Relaxed structures: RhGe on GaAs(110)

The contact is strained to fit the semiconductor's face, in one or more orientations, and the learned potential PET-MAD chose the terminations. DFT then relaxed each cell, with the semiconductor's middle held.

A periodic cell with two interfaces (As65Ga67Ge50Rh61), relaxed in r2SCAN:
243
Lattice="-8.0194 5.6706 0 -4.0097 -11.3412 0 -2.5459 1.2351 41.4047" pbc="T T T"
Ga -6.015 -8.506 0
As -8.019 -7.088 0
As -4.01 -7.088 0
Ga -10.024 -2.835 0
Ga -6.015 -2.835 0
Ga -2.005 -2.835 0
As -8.019 -1.418 0
As -4.01 -1.418 0
Ga -6.015 2.835 0
As -8.019 4.253 0
As -6.015 -9.924 2.005
Ga -12.029 -5.671 2.005
Ga -8.019 -5.671 2.005
Ga -4.01 -5.671 2.005
As -10.024 -4.253 2.005
As -6.015 -4.253 2.005
As -2.005 -4.253 2.005
Ga -8.019 0 2.005
Ga -4.01 0 2.005
As -6.015 1.418 2.005
Ga -6.015 -8.506 4.01
As -8.019 -7.088 4.01
As -4.01 -7.088 4.01
Ga -10.024 -2.835 4.01
Ga -6.015 -2.835 4.01
Ga -2.005 -2.835 4.01
As -8.019 -1.418 4.01
As -4.01 -1.418 4.01
Ga -6.015 2.835 4.01
As -8.019 4.253 4.01
As -6.015 -9.924 6.015
Ga -12.029 -5.671 6.015
Ga -8.019 -5.671 6.015
Ga -4.01 -5.671 6.015
As -10.024 -4.253 6.015
As -6.015 -4.253 6.015
As -2.005 -4.253 6.015
Ga -8.019 0 6.015
Ga -4.01 0 6.015
As -6.015 1.418 6.015
Ga -6.001 -8.433 7.94
As -8.034 -7.116 7.974
As -3.972 -7.105 7.978
Ga -9.98 -2.842 8.034
Ga -2.021 -2.829 8.048
As -7.998 -1.43 8.033
As -4.043 -1.43 8.019
Ga -6.062 2.844 8.014
As -8.04 4.259 8.02
Ga -6.007 -2.883 8.061
As -6.043 -9.894 9.86
Ga -12 -5.574 9.941
Ga -7.971 -5.642 9.887
Ga -4.088 0.112 9.908
Ga -3.904 -5.697 9.952
Ga -8.079 -0.025 10.045
As -6.131 1.497 10.044
As -5.948 -4.259 10.128
As -9.951 -4.238 10.067
As -10.021 1.476 10.09
As -3.452 -7.116 12.026
As -8.182 -6.723 12.137
Ga -6.058 -9.331 12.191
As -7.825 -1.177 12.25
As -3.894 -0.48 12.268
Ga -6.168 -3.058 12.431
Ga -6.595 2.153 12.423
As -8.098 5.186 12.369
Ga -2.249 -3.607 12.523
Ga -9.599 -4.019 12.584
Ga -5.61 -6.013 12.824
Rh -11.931 -3.568 13.431
Rh -9.992 -6.81 13.702
Rh -9.642 -1.788 13.709
Rh -3.458 -5.348 13.83
Rh -7.617 -4.916 13.775
Rh -4.113 -2.29 13.788
Rh -2.078 0.045 13.784
Rh -8.548 3.288 13.754
Rh -6.894 -7.848 13.884
Rh -4.866 1.034 13.904
Rh -7.708 0.435 14.013
Ge -5.329 -4.167 14.889
Ge -4.535 -7.484 14.999
Ge -11.631 -5.38 15.022
Ge -5.865 -0.889 14.993
Ge -6.561 2.526 15.086
Ge -8.798 -3.199 15.524
Ge -2.357 -1.986 15.538
Ge -9.707 0.358 15.524
Ge -8.191 -6.497 15.629
Ge -3.164 1.486 15.634
Rh -11.221 -3.387 16.456
Rh -7.903 -1.116 16.454
Rh -8.561 2.276 16.543
Rh -6.318 -7.784 16.631
Rh -10.432 -6.851 16.592
Rh -4.018 -5.642 16.596
Rh -7.048 -4.538 16.578
Rh -4.711 -2.429 16.589
Rh -1.4 0.004 16.613
Rh -5.544 0.993 16.661
Ge -9.429 -4.834 17.698
Ge -2.899 -3.734 17.713
Ge -10.228 -1.421 17.655
Ge -3.727 -0.377 17.685
Ge -8.622 -8.302 17.756
Ge -4.982 -9.393 18.25
Ge -6.565 -2.596 18.227
Ge -7.37 0.764 18.303
Ge -8.195 4.18 18.315
Ge -5.784 -5.978 18.355
Rh -9.863 -6.749 19.341
Rh -3.415 -5.628 19.348
Rh -7.603 -4.543 19.334
Rh -10.671 -3.33 19.299
Rh -8.366 -1.245 19.283
Rh -6.776 -8.035 19.377
Rh -4.209 -2.226 19.358
Rh -1.945 -0.053 19.382
Rh -5.016 1.112 19.378
Rh -9.143 2.173 19.365
Ge -4.441 -7.624 20.426
Ge -11.66 -5.346 20.431
Ge -5.228 -4.216 20.422
Ge -6.039 -0.87 20.425
Ge -6.793 2.547 20.441
Ge -8.038 -6.498 21.017
Ge -8.874 -3.096 21.027
Ge -9.62 0.289 21.035
Ge -3.231 1.416 21.046
Ge -2.401 -1.962 21.053
Rh -6.24 -7.93 22.118
Rh -10.401 -6.861 22.077
Rh -3.943 -5.717 22.087
Rh -7.056 -4.488 22.075
Rh -11.229 -3.464 22.121
Rh -4.752 -2.318 22.124
Rh -7.843 -1.113 22.085
Rh -5.546 1.007 22.131
Rh -8.621 2.298 22.137
Rh -9.443 5.729 22.169
Ge -9.426 -4.859 23.146
Ge -10.187 -1.473 23.136
Ge -8.604 -8.28 23.151
Ge -3.733 -0.337 23.231
Ge -10.972 1.955 23.201
Ge -5.743 -6.022 23.695
Ge -5.062 -9.395 23.83
Ge -6.555 -2.62 23.777
Ge -7.365 0.831 23.79
Ge -8.206 4.203 23.762
Rh -9.926 -6.776 24.803
Rh -7.552 -4.705 24.784
Rh -8.374 -1.211 24.822
Rh -11.398 0.006 24.847
Rh -6.862 -7.883 24.898
Rh -10.775 -3.276 24.925
Rh -4.91 1.198 24.905
Rh -4.19 -2.186 24.963
Rh -1.969 -0.112 25.019
Rh -9.215 2.27 24.967
Ge -5.195 -4.247 25.76
Ge -6.022 -0.755 25.818
Ge -4.551 -7.534 25.923
Ge -11.691 -5.369 25.863
Ge -6.783 2.511 25.907
Ge -8.726 -3.172 26.291
Ge -9.593 0.261 26.428
Ge -8.289 -6.388 26.52
Ge -3.051 1.584 26.622
Ge -10.433 3.695 26.673
Rh -6.919 -4.4 27.541
Rh -10.485 -7.016 27.587
Rh -7.7 -1.243 27.609
Rh -6.38 -7.37 27.662
Rh -4.049 -5.667 27.659
Rh -10.653 -4.049 27.729
Rh -5.32 1.255 27.713
Rh -8.208 1.698 27.773
Rh -9.218 5.667 27.924
Ga -5.446 -2.431 28.021
Ga -10.367 -1.646 28.141
Ga -12.817 -3.219 28.745
Ga -8.529 -8.025 28.843
As -10.438 1.302 28.939
Ga -8.5 -3.187 29.048
Rh -3.307 -2.049 29.043
As -3.41 0.307 29.116
Ga -8.47 3.611 29.211
As -5.863 -5.701 29.286
As -6.924 0.388 29.258
As -11.073 -5.595 29.45
As -4.456 -2.852 31.196
As -12.636 -3.03 31.307
As -4.626 2.821 31.339
Ga -6.335 -4.471 31.413
Ga -10.519 1.334 31.422
Ga -2.699 1.325 31.367
As -8.538 -3.29 31.462
Ga -6.576 1.341 31.522
As -8.549 2.778 31.529
Ga -10.699 -4.47 31.623
Ga -8.547 -1.629 33.337
Ga -4.538 -1.609 33.339
As -10.552 -0.213 33.337
Ga -8.53 -7.24 33.395
As -6.492 -5.863 33.414
Ga -12.561 -1.633 33.351
As -6.552 -0.208 33.398
As -2.6 -0.132 33.363
As -10.577 -5.917 33.516
Ga -8.621 4.156 33.481
Ga -10.565 -4.435 35.39
Ga -6.556 -4.435 35.39
As -12.57 -3.018 35.39
As -8.56 -3.018 35.39
As -4.551 -3.018 35.39
Ga -10.565 1.235 35.39
Ga -6.556 1.235 35.39
Ga -2.546 1.235 35.39
As -8.56 2.653 35.39
As -4.551 2.653 35.39
Ga -8.56 -7.271 37.395
As -10.565 -5.853 37.395
As -6.556 -5.853 37.395
Ga -12.57 -1.6 37.395
Ga -8.56 -1.6 37.395
Ga -4.551 -1.6 37.395
As -10.565 -0.182 37.395
As -6.556 -0.182 37.395
Ga -8.56 4.07 37.395
As -10.565 5.488 37.395
Ga -10.565 -4.435 39.4
Ga -6.556 -4.435 39.4
As -12.57 -3.018 39.4
As -8.56 -3.018 39.4
As -4.551 -3.018 39.4
Ga -10.565 1.235 39.4
Ga -6.556 1.235 39.4
Ga -2.546 1.235 39.4
As -8.56 2.653 39.4
As -4.551 2.653 39.4
